Relaxed surfaces of MnAl5 (R-3c)

Miller indices refer to the conventional cell with roughly a = 4.8 Å, c = 26.8 Å. A slab's termination, or an adsorbate's site, needn't be the most stable one. Unless it was free, the lattice is the bulk crystal's, which may come from another functional.

A (0001) slab (40 Al and 8 Mn atoms), relaxed in r2SCAN with the first 24 atoms held:
48
Lattice="4.8337 0 0 0 8.35 0 0 0 29.9297" pbc="T T F"
Al 0.768 1.289 11.608
Al 3.244 2.704 11.604
Al 0.828 4.05 11.611
Al 3.184 5.464 11.608
Al 0.828 6.879 11.604
Al 3.244 8.225 11.611
Al 2.419 1.271 13.818
Mn 2.425 4.062 13.841
Al 0.002 5.446 13.818
Mn 0.008 8.237 13.841
Al 0.005 2.673 13.87
Al 2.422 6.848 13.87
Al 3.997 1.231 16.059
Al 1.637 2.663 16.067
Al 3.997 4.094 16.076
Al 1.58 5.406 16.059
Al 4.054 6.838 16.067
Al 1.58 8.269 16.076
Mn 2.425 1.263 18.294
Al 0.005 2.652 18.264
Al 2.419 4.054 18.317
Mn 0.008 5.439 18.294
Al 2.422 6.827 18.264
Al 0.002 8.229 18.317
Al 4.044 1.323 7.072
Al 1.554 2.687 7.072
Al 4.04 4.036 7.069
Al 1.627 5.498 7.072
Al 3.971 6.862 7.072
Al 1.624 8.211 7.069
Al 2.413 4.063 9.33
Al 4.83 8.238 9.33
Al 2.412 1.302 9.357
Al 4.829 5.477 9.357
Mn 4.829 2.689 9.466
Mn 2.412 6.864 9.466
Al 0.852 1.237 20.523
Al 3.207 2.609 20.529
Al 0.792 4.061 20.523
Al 3.269 5.412 20.523
Al 0.79 6.784 20.529
Al 3.209 8.236 20.523
Mn 4.828 2.619 22.608
Mn 2.411 6.794 22.608
Al 2.41 1.203 22.892
Al 2.406 4.009 22.858
Al 4.827 5.378 22.892
Al 4.823 8.184 22.858

A (0001) slab (40 Al and 8 Mn atoms), relaxed in r2SCAN with the first 24 atoms held:
48
Lattice="4.8337 0 0 0 8.35 0 0 0 29.9117" pbc="T T F"
Al 4.054 1.345 11.603
Al 1.58 2.777 11.611
Al 3.997 4.089 11.595
Al 1.637 5.52 11.603
Al 3.997 6.952 11.611
Al 1.58 8.264 11.595
Al 2.422 1.335 13.8
Mn 2.425 4.121 13.829
Al 0.005 5.51 13.8
Mn 0.008 8.296 13.829
Al 0.002 2.737 13.852
Al 2.419 6.912 13.852
Al 0.828 1.304 16.066
Al 3.184 2.718 16.063
Al 0.828 4.133 16.059
Al 3.244 5.479 16.066
Al 0.768 6.893 16.063
Al 3.244 8.308 16.059
Mn 2.425 1.315 18.296
Al 0.002 2.7 18.273
Al 2.422 4.102 18.325
Mn 0.008 5.49 18.296
Al 2.419 6.875 18.273
Al 0.005 8.277 18.325
Al 0.781 1.389 7.093
Al 3.276 2.746 7.089
Al 0.785 4.102 7.088
Al 3.198 5.564 7.093
Al 0.859 6.921 7.089
Al 3.202 8.277 7.088
Al 2.421 4.126 9.345
Al 0.004 8.301 9.345
Al 2.422 1.356 9.372
Al 0.006 5.531 9.372
Mn 0.01 2.744 9.473
Mn 2.427 6.919 9.473
Al 3.98 1.336 20.533
Al 1.617 2.686 20.527
Al 4.033 4.147 20.525
Al 1.563 5.511 20.533
Al 4.034 6.861 20.527
Al 1.616 8.322 20.525
Mn 0.02 2.738 22.614
Mn 2.437 6.913 22.614
Al 2.437 1.353 22.884
Al 2.436 4.14 22.855
Al 0.02 5.528 22.884
Al 0.019 8.315 22.855

A (11-20) slab (100 Al and 20 Mn atoms), relaxed in r2SCAN:
120
Lattice="8.35 0 0 -2.8577 17.8384 0 0 0 25.6113" pbc="T T F"
Al 1.353 2.192 7.124
Al 4.195 2.267 7.124
Al 4.099 11.111 7.124
Al -1.409 11.187 7.124
Al 6.949 2.23 7.153
Al 1.345 11.149 7.153
Al 2.79 0.062 7.961
Al 2.759 4.397 7.961
Al -0.043 4.474 7.998
Al -0.013 8.904 7.998
Al 5.536 8.982 7.961
Al 5.505 13.316 7.961
Al 2.703 13.394 7.998
Al 2.733 17.824 7.998
Mn 8.335 0.081 8.13
Mn 5.563 4.379 8.13
Mn 2.731 9 8.13
Mn -0.04 13.298 8.13
Al 4.147 6.689 8.469
Al -1.457 15.609 8.469
Al 1.404 6.684 8.609
Al 6.89 6.695 8.609
Al 1.286 15.614 8.609
Al 4.15 15.603 8.609
Al 2.774 2.23 9.641
Al 5.523 2.198 9.597
Al 0.025 2.262 9.597
Al -0.08 11.117 9.597
Al 5.52 11.149 9.641
Al 2.771 11.181 9.597
Al 6.969 0.04 10.442
Al 6.929 4.419 10.442
Al 4.152 4.487 10.409
Al 4.142 8.892 10.409
Al 1.365 8.96 10.442
Al 1.325 13.338 10.442
Al -1.452 13.406 10.409
Al -1.461 17.811 10.409
Mn 4.17 0.01 10.461
Mn 1.378 4.45 10.461
Mn 6.916 8.929 10.461
Mn 4.125 13.369 10.461
Al -0.028 6.689 11.062
Al 2.731 6.685 11.126
Al 5.564 6.694 11.126
Al -0.04 15.613 11.126
Al 2.718 15.609 11.062
Al 5.477 15.604 11.126
Al 1.34 2.215 12.011
Al 4.208 2.245 12.011
Al 4.086 11.134 12.011
Al -1.396 11.164 12.011
Al 6.949 2.23 12.079
Al 1.345 11.149 12.079
Al 2.792 0.043 12.821
Al 2.756 4.417 12.821
Al -0.015 4.489 12.82
Mn 5.555 4.466 12.829
Al -0.041 8.89 12.82
Mn 2.739 8.913 12.829
Al 5.538 8.962 12.821
Al 5.503 13.336 12.821
Mn -0.049 13.385 12.829
Al 2.731 13.408 12.82
Al 2.705 17.809 12.82
Mn 5.485 17.832 12.829
Al 4.147 6.689 13.544
Al -1.457 15.609 13.544
Al 1.387 6.68 13.597
Al 6.908 6.699 13.597
Al 1.304 15.618 13.597
Al 4.133 15.599 13.597
Al 0.036 2.247 14.474
Al 2.774 2.23 14.546
Al 5.512 2.213 14.474
Al -0.092 11.132 14.474
Al 5.52 11.149 14.546
Al 2.782 11.166 14.474
Al 6.952 0.043 15.222
Al 6.946 4.416 15.222
Mn 1.38 4.476 15.215
Al 4.171 4.483 15.193
Al 4.123 8.896 15.193
Mn 6.914 8.902 15.215
Al 1.348 8.963 15.222
Al 1.343 13.336 15.222
Al -1.433 13.402 15.193
Mn 4.126 13.396 15.215
Al -1.481 17.815 15.193
Mn 1.31 17.822 15.215
Al -0.028 6.689 15.981
Al 2.745 6.665 16.011
Al 5.55 6.714 16.011
Al -0.054 15.633 16.011
Al 2.718 15.609 15.981
Al 5.491 15.585 16.011
Al 1.322 2.222 16.994
Al 4.226 2.237 16.994
Al 4.068 11.142 16.994
Al -1.378 11.156 16.994
Al 6.949 2.23 17.099
Al 1.345 11.149 17.099
Mn 5.566 4.552 17.523
Mn 2.728 8.827 17.523
Mn -0.038 13.471 17.523
Mn 5.474 17.747 17.523
Al 2.738 0.02 17.627
Al 2.81 4.44 17.627
Al 5.485 8.939 17.627
Al 5.556 13.359 17.627
Al -0.013 4.519 17.668
Al -0.042 8.86 17.668
Al 2.733 13.438 17.668
Al 2.704 17.779 17.668
Al 4.147 6.689 18.446
Al -1.457 15.609 18.446
Al 1.38 6.715 18.493
Al 6.914 6.664 18.493
Al 1.31 15.583 18.493
Al 4.126 15.635 18.493

A (01-12) slab (60 Al and 12 Mn atoms), relaxed in r2SCAN:
72
Lattice="9.3507 0 0 0.0266 9.6481 0 0 0 26.2388" pbc="T T F"
Al 6.269 1.422 7.562
Al 6.283 6.246 7.562
Al 8.405 4.767 8.245
Al 8.418 9.591 8.245
Al 3.744 2.207 8.271
Al 3.757 7.031 8.271
Al 1.342 3.278 8.645
Al 1.356 8.102 8.645
Al 5.939 3.795 8.757
Al 5.952 8.619 8.757
Mn 8.178 2.345 9.52
Mn 8.191 7.169 9.52
Mn 3.575 4.664 9.639
Mn 3.588 9.488 9.639
Al 1.075 0.828 9.856
Al 1.089 5.652 9.856
Al 5.675 1.445 10.182
Al 5.688 6.27 10.182
Al 3.151 2.305 10.895
Al 7.869 4.735 10.861
Al 3.164 7.129 10.895
Al 7.883 9.559 10.861
Al 0.631 3.125 11.379
Al 0.644 7.949 11.379
Al 5.298 3.924 11.53
Al 5.311 8.748 11.53
Al 7.399 2.332 12.147
Al 7.412 7.156 12.147
Al 2.696 4.752 12.159
Al 2.709 9.576 12.159
Al 0.208 0.778 12.769
Al 0.221 5.602 12.769
Al 4.845 1.508 12.882
Al 4.859 6.332 12.882
Mn 2.318 2.35 13.468
Mn 7.003 4.771 13.458
Mn 2.332 7.174 13.468
Mn 7.016 9.595 13.458
Al 9.157 3.197 14.054
Al 9.17 8.022 14.054
Al 4.448 3.914 14.186
Al 4.461 8.738 14.186
Al 6.624 2.372 14.795
Al 1.953 4.764 14.8
Al 6.637 7.196 14.795
Al 1.966 9.588 14.8
Al 8.715 0.738 15.423
Al 8.729 5.562 15.423
Al 4.026 1.551 15.567
Al 4.039 6.375 15.567
Al 1.493 2.372 16.064
Al 6.169 4.798 16.093
Al 1.506 7.196 16.064
Al 6.183 9.622 16.093
Al 8.326 3.233 16.757
Al 8.34 8.057 16.757
Al 3.575 3.888 17.036
Al 3.588 8.712 17.036
Mn 1.081 4.822 17.334
Mn 1.095 9.646 17.334
Mn 5.811 2.384 17.417
Mn 5.824 7.208 17.417
Al 8.02 0.871 18.171
Al 8.034 5.695 18.171
Al 3.277 1.421 18.279
Al 3.291 6.245 18.279
Al 0.84 2.456 18.692
Al 5.566 4.782 18.709
Al 0.854 7.28 18.692
Al 5.579 9.606 18.709
Al 7.647 3.248 19.373
Al 7.661 8.072 19.373

A (10-14) slab (60 Al and 12 Mn atoms), relaxed in r2SCAN:
72
Lattice="9.6482 0 0 -4.869 10.5098 0 0 0 23.8101" pbc="T T F"
Al 0.758 4.857 7.128
Al 5.582 4.857 7.128
Al -0.787 10.106 7.11
Al 4.037 10.106 7.11
Al -0.075 2.272 7.243
Al 4.749 2.272 7.243
Al 0.018 7.505 7.222
Al 4.842 7.505 7.222
Al 1.684 0.402 8.141
Al 6.509 0.402 8.141
Al -1.688 5.644 8.144
Al 3.137 5.644 8.144
Mn 2.367 3.055 8.43
Mn 7.191 3.055 8.43
Mn -2.411 8.288 8.406
Mn 2.413 8.288 8.406
Al -0.051 3.829 9.549
Al 4.773 3.829 9.549
Al 0.001 9.096 9.537
Al 4.825 9.096 9.537
Al 3.97 1.134 9.561
Al 8.794 1.134 9.561
Al 0.807 6.398 9.562
Al 5.631 6.398 9.562
Al 1.547 1.821 10.657
Al 6.371 1.821 10.657
Al 2.372 4.477 10.747
Al 7.196 4.477 10.747
Al -1.608 7.1 10.679
Al 3.216 7.1 10.679
Al -2.462 9.742 10.73
Al 2.362 9.742 10.73
Al -0.789 2.621 11.898
Al 4.035 2.621 11.898
Mn -0.016 5.255 11.913
Mn 4.808 5.255 11.913
Al 0.747 7.892 11.911
Al 5.571 7.892 11.911
Mn -0.075 10.506 11.907
Mn 4.749 10.506 11.907
Al 2.387 0.766 13.071
Al 7.211 0.766 13.071
Al 1.56 3.388 13.129
Al 6.384 3.388 13.129
Al -2.423 6.016 13.087
Al 2.401 6.016 13.087
Al -1.628 8.656 13.142
Al 3.196 8.656 13.142
Al -0.863 4.087 14.228
Al 3.961 4.087 14.228
Al -4.029 9.366 14.25
Al 0.795 9.366 14.25
Al -0.067 1.413 14.275
Al 4.757 1.413 14.275
Al 0.001 6.68 14.278
Al 4.825 6.68 14.278
Mn 2.344 2.198 15.408
Mn 7.168 2.198 15.408
Mn -2.413 7.477 15.428
Mn 2.411 7.477 15.428
Al 1.663 4.853 15.633
Al 6.487 4.853 15.633
Al -1.723 10.128 15.677
Al 3.101 10.128 15.677
Al -0.083 2.984 16.573
Al 4.741 2.984 16.573
Al 0.018 8.27 16.598
Al 4.842 8.27 16.598
Al 0.759 0.397 16.707
Al 5.583 0.397 16.707
Al -0.775 5.649 16.685
Al 4.049 5.649 16.685

A (11-23) slab (60 Al and 12 Mn atoms, net moment 0.5 μB), relaxed in r2SCAN with the first 24 atoms held:
72
Lattice="8.35 0 0 -1.4289 9.2409 0 0 0 27.3303" pbc="T T F"
Mn 1.375 1.138 11.816
Al 6.939 1.111 11.805
Al 4.166 1.162 11.817
Al -0.086 7.811 12.75
Al 2.777 7.827 12.754
Al 5.52 7.804 12.806
Al 4.129 5.429 12.973
Mn 6.919 5.45 12.984
Al 1.355 5.479 12.989
Al -0.028 3.095 13.134
Al 2.733 3.083 13.192
Al 5.562 3.076 13.19
Al -0.009 0.53 14.149
Al 2.764 0.479 14.138
Mn 5.55 0.506 14.149
Al 1.345 7.172 15.139
Al 4.089 7.179 15.082
Al 6.952 7.195 15.086
Al -0.046 4.797 15.305
Mn 2.744 4.818 15.317
Al 5.53 4.847 15.322
Al 1.387 2.444 15.523
Al 4.147 2.463 15.466
Al 6.908 2.451 15.525
Al 6.989 2.282 7.165
Al 4.164 2.39 7.225
Mn 1.41 2.342 7.352
Al -0.088 9.01 7.963
Al 5.544 8.987 8.03
Al 2.748 9.075 8.004
Al -0.028 4.406 8.249
Al 1.347 6.749 8.301
Al 4.163 6.677 8.313
Al 2.743 4.394 8.37
Al 5.606 4.364 8.358
Mn 6.938 6.719 8.478
Al 2.774 1.685 9.513
Mn 5.568 1.712 9.546
Al -0.026 1.767 9.51
Al 4.095 8.435 10.402
Al 6.957 8.466 10.42
Al 1.345 8.416 10.461
Al -0.019 6.035 10.645
Al 4.158 3.746 10.72
Mn 2.75 6.078 10.696
Al 5.541 6.106 10.675
Al 1.397 3.717 10.759
Al 6.909 3.734 10.803
Mn -0.053 9.099 16.534
Al 2.729 9.141 16.484
Al 5.518 9.078 16.487
Al 2.768 6.576 17.449
Al 5.516 6.541 17.529
Al -0.104 6.564 17.501
Al 1.339 4.242 17.613
Al 4.105 4.194 17.606
Mn 6.889 4.189 17.584
Al -0.039 1.848 17.804
Al 2.741 1.816 17.836
Al 5.539 1.835 17.849
Mn 4.108 8.546 18.784
Al 1.383 8.456 18.911
Al 6.871 8.534 18.933
Mn 2.698 3.544 19.826
Al 1.332 5.862 19.867
Al 6.893 5.919 19.856
Al 4.045 5.97 19.871
Al -0.089 3.544 19.968
Al 5.461 3.647 19.956
Al 4.136 1.249 20.185
Al 6.882 1.189 20.212
Al 1.349 1.255 20.224

A (11-26) slab (100 Al and 20 Mn atoms), relaxed in r2SCAN:
120
Lattice="8.35 0 0 -2.8577 20.2896 0 0 0 23.5439" pbc="T T F"
Al 2.755 6.622 7.109
Al -0.054 6.666 7.073
Al 5.571 6.655 7.104
Al -0.033 16.799 7.104
Al 2.692 16.811 7.073
Al 5.501 16.767 7.109
Al 2.848 3.799 7.502
Al -0.059 3.917 7.531
Al 4.151 8.918 7.516
Al 1.354 8.969 7.523
Al 5.594 13.944 7.502
Al 2.687 14.062 7.531
Al -1.453 19.062 7.516
Al 4.1 19.114 7.523
Al 5.538 1.192 7.68
Mn 5.588 3.952 7.686
Mn 6.941 8.949 7.654
Al -0.066 11.337 7.68
Mn -0.016 14.097 7.686
Mn 1.337 19.094 7.654
Al 2.788 1.112 7.772
Al 0.003 1.179 7.773
Al 2.75 11.324 7.773
Al 5.534 11.257 7.772
Al 1.406 5.486 9.229
Al 4.153 15.631 9.229
Al 4.138 5.544 9.25
Al 6.928 5.53 9.326
Al -1.466 15.688 9.25
Al 1.324 15.675 9.326
Al 6.94 2.703 9.638
Mn 1.392 2.752 9.633
Al 1.337 12.847 9.638
Mn 4.138 12.897 9.633
Al 4.167 2.758 9.655
Al -0.017 7.817 9.668
Mn 2.754 7.842 9.716
Al 5.541 7.88 9.709
Al -1.437 12.903 9.655
Al -0.063 18.024 9.709
Al 2.729 17.962 9.668
Mn 5.501 17.987 9.716
Al 6.956 0.032 10.006
Al 1.359 0.06 9.966
Al 4.223 0.084 9.975
Al -1.381 10.228 9.975
Al 1.353 10.177 10.006
Al 4.105 10.204 9.966
Al 2.738 4.337 11.433
Al 5.563 4.332 11.399
Al -0.013 4.355 11.381
Al -0.041 14.477 11.399
Al 2.733 14.499 11.381
Al 5.484 14.482 11.433
Al -0.01 1.641 11.788
Al 2.773 1.579 11.778
Mn 5.557 1.611 11.799
Al 1.355 6.718 11.78
Al 4.132 6.67 11.788
Mn 6.915 6.691 11.775
Al 5.519 11.724 11.778
Mn -0.047 11.756 11.799
Al 2.736 11.785 11.788
Al -1.472 16.815 11.788
Mn 1.311 16.835 11.775
Al 4.101 16.863 11.78
Al -0.08 9.048 12.14
Al 2.78 9.058 12.129
Al 2.667 19.193 12.14
Al 5.527 19.202 12.129
Al 5.509 9.029 12.179
Al -0.095 19.174 12.179
Al 4.146 3.21 13.55
Al -1.458 13.354 13.55
Al 1.373 3.167 13.587
Al 6.902 3.174 13.578
Al 1.298 13.318 13.578
Al 4.119 13.312 13.587
Al 4.17 0.52 13.933
Al 6.956 0.467 13.901
Al -0.066 5.521 13.854
Mn 2.71 5.524 13.857
Al 5.506 5.578 13.885
Al 1.352 10.612 13.901
Al -1.434 10.665 13.933
Al -0.098 15.723 13.885
Al 2.681 15.666 13.854
Mn 5.456 15.669 13.857
Mn 1.377 0.485 13.959
Mn 4.123 10.63 13.959
Al 6.94 7.869 14.221
Al 1.337 18.014 14.221
Al 1.366 7.839 14.286
Al 4.077 7.894 14.32
Al -1.527 18.038 14.32
Al 4.112 17.984 14.286
Al 2.748 2.047 15.792
Al -0.065 2.132 15.785
Al 5.494 12.192 15.792
Al 2.681 12.277 15.785
Al 5.526 2.04 15.891
Mn 6.864 4.436 15.906
Mn -0.035 9.435 15.877
Al -0.078 12.185 15.891
Mn 1.26 14.58 15.906
Mn 2.711 19.58 15.877
Al 4.108 4.407 16.049
Al 1.32 4.491 16.042
Al 5.606 9.451 16.033
Al 2.686 9.568 16.049
Al -1.496 14.552 16.049
Al 4.066 14.636 16.042
Al 0.002 19.596 16.033
Al 5.433 19.713 16.049
Al -0.123 6.745 16.448
Al 2.623 16.89 16.448
Al 5.51 6.711 16.459
Al 2.71 6.805 16.482
Al -0.094 16.856 16.459
Al 5.456 16.95 16.482

A (11-23) slab (120 Al and 24 Mn atoms, net moment 1.2 μB), relaxed in r2SCAN:
144
Lattice="8.35 0 0 -2.8577 18.4817 0 0 0 28.2874" pbc="T T F"
Al 7.01 2.282 7.214
Al 4.172 2.381 7.277
Mn 1.42 2.34 7.395
Al -0.06 9.046 8.035
Al 2.788 9.134 8.03
Al -1.499 18.236 7.999
Al 1.328 18.297 8.037
Al 5.518 9.073 8.053
Al 4.121 18.225 8.07
Al -0.007 4.429 8.262
Al 4.182 6.697 8.314
Al 1.39 6.782 8.3
Al 2.737 15.895 8.328
Al -0.064 15.963 8.347
Al 2.758 4.417 8.375
Al 5.619 4.374 8.371
Al -1.479 13.647 8.394
Al 1.318 13.618 8.432
Al 4.14 13.575 8.407
Mn 6.93 6.748 8.463
Mn 5.507 15.955 8.481
Al 1.354 10.967 9.367
Al -1.492 11.054 9.378
Mn 4.139 10.977 9.507
Al 2.785 1.673 9.553
Mn 5.58 1.703 9.579
Al -0.011 1.753 9.555
Al 4.106 8.426 10.404
Al 6.951 8.475 10.433
Al 2.676 17.674 10.432
Al 1.351 8.431 10.467
Al -0.074 17.654 10.502
Al 5.539 17.701 10.455
Al -0.013 6.043 10.65
Al 1.409 3.724 10.75
Al 4.172 3.74 10.716
Mn 2.764 6.067 10.723
Al 5.552 6.096 10.687
Al 2.716 12.976 10.733
Al -1.456 15.283 10.69
Mn 1.326 15.32 10.722
Al 4.106 15.346 10.695
Al 6.923 3.732 10.807
Al -0.035 12.946 10.752
Al 5.472 12.96 10.818
Mn -0.056 10.404 11.793
Al 2.728 10.409 11.788
Al 5.507 10.353 11.792
Mn 1.387 1.133 11.885
Al 6.944 1.101 11.854
Al 4.177 1.16 11.862
Al -0.083 7.805 12.747
Al 2.785 7.826 12.749
Al 5.521 7.803 12.808
Al 4.098 17.045 12.841
Al -1.509 17.05 12.797
Al 1.361 17.069 12.785
Al 4.146 5.414 12.977
Mn 6.929 5.434 13.009
Al 1.368 5.477 12.989
Al -0.06 14.717 12.993
Al 2.709 14.661 12.984
Mn 5.494 14.676 13.009
Al -0.008 3.106 13.125
Al -1.452 12.345 13.107
Al 1.306 12.322 13.144
Al 2.745 3.096 13.169
Al 5.578 3.085 13.177
Al 4.133 12.314 13.162
Al 1.329 9.709 14.108
Mn 4.12 9.745 14.134
Al -1.447 9.774 14.133
Al -0.004 0.532 14.19
Al 2.77 0.471 14.169
Mn 5.569 0.505 14.177
Al 4.083 7.169 15.096
Al 6.953 7.189 15.103
Al 2.661 16.409 15.111
Al 5.522 16.426 15.139
Al 1.335 7.165 15.158
Al -0.091 16.397 15.177
Al -0.044 4.805 15.312
Mn 2.737 4.83 15.301
Al 5.529 4.859 15.325
Al -1.481 14.037 15.302
Mn 1.307 14.045 15.287
Al 4.093 14.082 15.318
Al 2.713 11.695 15.446
Al 1.397 2.449 15.526
Al 4.155 2.463 15.465
Al 6.913 2.459 15.532
Al -0.049 11.676 15.486
Al 5.469 11.685 15.502
Mn -0.065 9.129 16.449
Al 2.73 9.148 16.445
Al 5.5 9.083 16.443
Mn -1.473 18.331 16.546
Al 4.092 18.315 16.505
Al 1.307 18.369 16.493
Al -0.101 6.545 17.513
Al 5.511 6.531 17.548
Al 2.768 6.555 17.472
Al -1.536 15.789 17.521
Al 1.344 15.797 17.453
Al 4.088 15.761 17.54
Al 1.334 4.245 17.648
Al 4.11 4.183 17.607
Mn 6.894 4.179 17.614
Al 2.676 13.412 17.598
Mn 5.452 13.408 17.582
Al -0.093 13.474 17.601
Al -0.024 1.838 17.812
Al 2.75 1.803 17.841
Al -1.471 11.098 17.798
Al 1.292 11.055 17.829
Al 5.547 1.823 17.853
Al 4.108 11.063 17.856
Al 1.35 8.497 18.748
Mn 4.097 8.556 18.729
Al 6.897 8.575 18.763
Mn 2.686 17.767 18.778
Al -0.041 17.68 18.903
Al 5.445 17.761 18.932
Mn 2.716 3.511 19.842
Mn 1.262 12.79 19.821
Al 4.061 5.897 19.897
Al 6.946 5.883 19.897
Al -0.092 15.098 19.866
Al 2.623 15.192 19.871
Al 5.461 15.157 19.867
Al -0.058 3.501 19.991
Al 5.475 3.585 19.964
Al 1.346 5.854 20.004
Al -1.51 12.796 19.97
Al 4.043 12.876 19.96
Al 1.362 1.216 20.235
Al 4.148 1.2 20.193
Al 6.896 1.158 20.221
Al 5.464 10.45 20.242
Al 2.667 10.53 20.223
Al -0.096 10.522 20.306
Mn -0.043 7.949 20.94
Al 5.544 7.885 21.058
Al 2.72 7.989 21.077
